Relaxed surfaces of Si3CoNi2 (Cmmm)

Miller indices refer to the conventional cell with roughly a = 4.9 Å, b = 8.4 Å, c = 7.5 Å. A slab's termination, or an adsorbate's site, needn't be the most stable one. Unless it was free, the lattice is the bulk crystal's, which may come from another functional.

A (110) slab (6 Co, 12 Ni and 18 Si atoms, net moment 1.5 μB), relaxed in r2SCAN with the first 12 atoms held:
36
Lattice="4.8279 0 0 0 7.4324 0 0 0 25.0501" pbc="T T F"
Si 2.34 0 11.162
Si 2.353 3.716 11.155
Co 1.176 1.875 11.823
Ni 3.59 1.862 11.823
Co 1.176 5.558 11.823
Ni 3.59 5.57 11.823
Si 0.012 0 12.483
Si 0 3.716 12.49
Ni 4.766 1.862 13.895
Si 2.352 2.472 13.895
Si 2.352 4.96 13.895
Ni 4.766 5.57 13.895
Si 0.057 3.716 7.259
Si 0.067 0 7.374
Ni 1.285 1.853 7.656
Ni 1.285 5.579 7.656
Co 3.775 1.86 7.8
Co 3.775 5.573 7.8
Si 2.52 3.716 8.126
Si 2.533 0 8.313
Ni 2.405 1.901 9.746
Ni 2.405 5.531 9.746
Si 0.021 2.473 9.782
Si 0.021 4.959 9.782
Si 4.687 0 15.298
Si 4.713 3.716 15.413
Co 3.514 1.844 15.943
Co 3.514 5.588 15.943
Ni 1.127 1.827 15.958
Ni 1.127 5.605 15.958
Si 2.377 0 16.729
Si 2.362 3.716 16.686
Si 4.719 2.478 17.914
Si 4.719 4.954 17.914
Ni 2.318 1.93 18.055
Ni 2.318 5.502 18.055

A (001) slab (4 Co, 8 Ni and 12 Si atoms, net moment 1 μB), relaxed in r2SCAN with the first 10 atoms held:
24
Lattice="4.766 0 0 -2.383 4.1988 0 0 0 27.641" pbc="T T F"
Co 2.383 0 12.601
Ni -1.191 2.099 12.589
Ni 1.191 2.099 12.589
Si 0 0 13.199
Si 2.383 1.353 14.442
Si 0 2.846 14.442
Si 0 0 15.686
Co 2.383 0 16.284
Ni -1.191 2.099 16.296
Ni 1.191 2.099 16.296
Si 2.383 1.479 6.924
Si 0 2.72 6.924
Co 2.383 0 8.701
Si 0 0 8.79
Ni -1.191 2.099 8.934
Ni 1.191 2.099 8.934
Si 2.383 1.296 10.742
Si 0 2.902 10.742
Si 2.383 1.316 18.147
Si 0 2.883 18.147
Co 2.383 0 19.934
Ni -1.191 2.099 19.93
Ni 1.191 2.099 19.93
Si 0 0 20.182

A (021) slab (6 Co, 12 Ni and 18 Si atoms, net moment 3 μB), relaxed in r2SCAN:
36
Lattice="4.766 0 0 -2.383 8.5365 0 0 0 23.6875" pbc="T T F"
Si 2.383 8.042 7.031
Co 2.383 5.847 7.277
Ni 1.221 1.485 7.383
Ni 3.545 1.485 7.383
Si 2.383 3.454 7.531
Si 0 6.283 7.615
Si 0 2.765 8.816
Si 0 8.478 8.752
Co 0 0.464 9.13
Ni -1.197 4.737 9.1
Ni 1.197 4.737 9.1
Si 2.383 6.731 9.322
Si 0 5.978 10.652
Co 0 3.709 10.928
Ni -1.192 7.942 10.932
Ni 1.192 7.942 10.932
Si 0 1.411 11.199
Si 2.383 4.214 11.232
Si 2.383 0.654 12.488
Si 2.383 6.388 12.455
Ni 1.192 2.66 12.756
Ni 3.574 2.66 12.756
Co 0 6.893 12.76
Si 0 4.624 13.035
Si 2.383 3.871 14.365
Co 2.383 1.601 14.557
Ni -1.197 5.865 14.588
Ni 1.197 5.865 14.588
Si 0 2.124 14.935
Si 0 7.837 14.872
Si 0 4.319 16.072
Si 2.383 7.148 16.156
Ni 1.162 0.581 16.304
Ni 3.604 0.581 16.304
Co 2.383 4.755 16.411
Si 2.383 2.56 16.656

A (201) slab (10 Co, 20 Ni and 30 Si atoms, net moment 3.7 μB), relaxed in r2SCAN:
60
Lattice="8.3977 0 0 4.1988 7.8051 0 0 0 25.366" pbc="T T F"
Si 4.199 0.317 7.795
Si 8.4 2.343 7.943
Co 4.198 2.62 7.926
Ni 7.049 6.313 7.911
Ni 9.747 6.312 7.91
Si 2.289 3.742 8.014
Si 6.109 3.74 8.015
Ni 2.17 1.314 8.57
Ni 6.227 1.314 8.571
Co 4.199 5.167 8.619
Si 8.398 4.74 8.726
Si 5.44 7.064 9.279
Si 11.356 7.064 9.278
Co 8.398 1.081 9.85
Ni 6.283 5.026 9.886
Ni 10.513 5.027 9.887
Si 4.198 1.579 10.08
Si 7.058 2.854 10.289
Si 9.738 2.854 10.288
Si 4.199 4.016 10.673
Ni 2.094 0.742 10.975
Ni 6.304 0.742 10.975
Co 8.398 4.598 11.079
Si 7.009 6.358 11.61
Si 9.787 6.358 11.611
Co 4.199 0.308 12.1
Ni 6.27 4.144 12.089
Ni 10.525 4.144 12.09
Si 8.397 0.923 12.299
Si 2.898 2.084 12.683
Si 5.499 2.084 12.683
Si 8.398 3.244 13.067
Ni 2.128 0.023 13.277
Ni 6.27 0.024 13.276
Co 4.199 3.859 13.266
Si 5.588 5.615 13.756
Si 11.207 5.615 13.755
Co 4.199 7.374 14.287
Ni 2.094 3.426 14.391
Ni 6.304 3.426 14.391
Si 4.199 0.151 14.693
Si 1.34 1.314 15.077
Si 7.057 1.313 15.078
Si 4.199 2.589 15.286
Co 8.398 3.087 15.516
Ni 6.314 6.946 15.48
Ni 10.481 6.946 15.479
Si 7.156 4.909 16.087
Si 9.639 4.909 16.088
Si 4.199 7.232 16.64
Co 8.398 6.806 16.747
Ni 2.171 2.853 16.795
Ni 6.227 2.853 16.796
Si 2.289 0.427 17.351
Si 6.108 0.425 17.352
Co 4.199 1.547 17.44
Si 8.396 1.824 17.423
Ni 5.547 5.659 17.455
Ni 11.247 5.66 17.456
Si 4.199 3.851 17.571

A (131) slab (10 Co, 20 Ni and 30 Si atoms, net moment 4.8 μB), relaxed in r2SCAN:
60
Lattice="8.2908 0 0 -4.1095 7.8146 0 0 0 25.3975" pbc="T T F"
Si 4.112 1.791 7.748
Ni 4.247 4.054 7.717
Co -1.382 7.647 7.788
Ni 5.447 0.06 7.896
Si 0.094 3.815 7.922
Si -2.203 5.293 7.887
Si 2.387 5.107 8.094
Ni 6.194 2.825 8.54
Ni 4.216 6.639 8.532
Co 2.215 2.791 8.574
Si 0.097 6.206 8.666
Si 1.292 0.736 9.245
Si 7.027 0.717 9.316
Ni 0.026 2.559 9.832
Ni -2.045 6.491 9.883
Co 2.154 6.47 9.85
Si 4.19 3.133 10.016
Si -1.4 4.313 10.277
Si 1.467 4.305 10.29
Si 4.187 5.496 10.712
Ni 2.083 2.193 10.974
Co 6.242 2.215 10.979
Ni 0.04 6.061 11.037
Si 5.6 0.033 11.537
Si -1.421 7.808 11.642
Ni 4.143 1.745 12.098
Co -2.061 5.601 12.111
Ni 2.107 5.628 12.11
Si 0.005 2.376 12.325
Si 2.795 3.524 12.735
Si 5.496 3.545 12.662
Si -0.005 4.693 13.073
Ni 6.184 1.441 13.287
Co 2.061 1.468 13.286
Ni 4.148 5.324 13.3
Si -2.688 7.076 13.755
Si 2.691 7.036 13.861
Ni -0.04 1.008 14.361
Ni -2.083 4.876 14.423
Co 2.049 4.854 14.419
Si 4.104 1.573 14.686
Si 1.4 2.756 15.121
Si 6.823 2.764 15.108
Si 4.101 3.937 15.381
Ni 2.045 0.578 15.515
Co 6.137 0.599 15.547
Ni -0.026 4.51 15.565
Si 1.264 6.352 16.081
Si -1.292 6.333 16.152
Si -0.097 0.864 16.731
Co -2.215 4.278 16.823
Ni 4.075 0.43 16.866
Ni 2.097 4.244 16.858
Si 5.904 1.963 17.304
Si 2.203 1.776 17.511
Si -0.094 3.254 17.476
Ni 2.843 7.009 17.502
Si 4.179 5.278 17.649
Co -2.728 7.237 17.61
Ni 4.043 3.015 17.68

A (111) slab (6 Co, 12 Ni and 18 Si atoms, net moment 4 μB), relaxed in r2SCAN:
36
Lattice="4.8279 0 0 -2.3524 8.5101 0 0 0 23.7138" pbc="T T F"
Si -0.121 5.966 6.995
Ni 0.038 3.786 7.329
Co 1.343 7.761 7.334
Ni -1.159 7.945 7.444
Si -0.022 1.293 7.709
Si 2.5 4.183 7.733
Si 2.512 0.694 8.781
Si 2.53 6.382 8.845
Co 3.681 2.629 9.148
Ni 1.254 2.673 9.102
Ni 0.089 6.882 9.182
Si -0.021 4.606 9.446
Si 2.503 3.962 10.582
Ni 2.4 1.664 10.938
Co -1.168 5.87 10.99
Ni 1.245 5.853 10.979
Si 0.002 2.157 11.242
Si 0.002 7.83 11.27
Si 2.474 7.171 12.443
Si -0.002 4.334 12.472
Co 1.168 0.622 12.724
Ni 3.583 0.638 12.735
Ni 2.428 4.827 12.776
Si 2.325 2.529 13.131
Si 0.021 1.886 14.268
Ni 2.386 8.119 14.532
Ni 3.574 3.818 14.612
Co 1.147 3.863 14.566
Si 2.298 0.109 14.869
Si 2.316 5.798 14.932
Si 2.328 2.309 15.98
Si 0.022 5.198 16.004
Ni -1.194 7.057 16.27
Ni -0.038 2.705 16.385
Co 1.133 7.24 16.38
Si 0.121 0.525 16.719
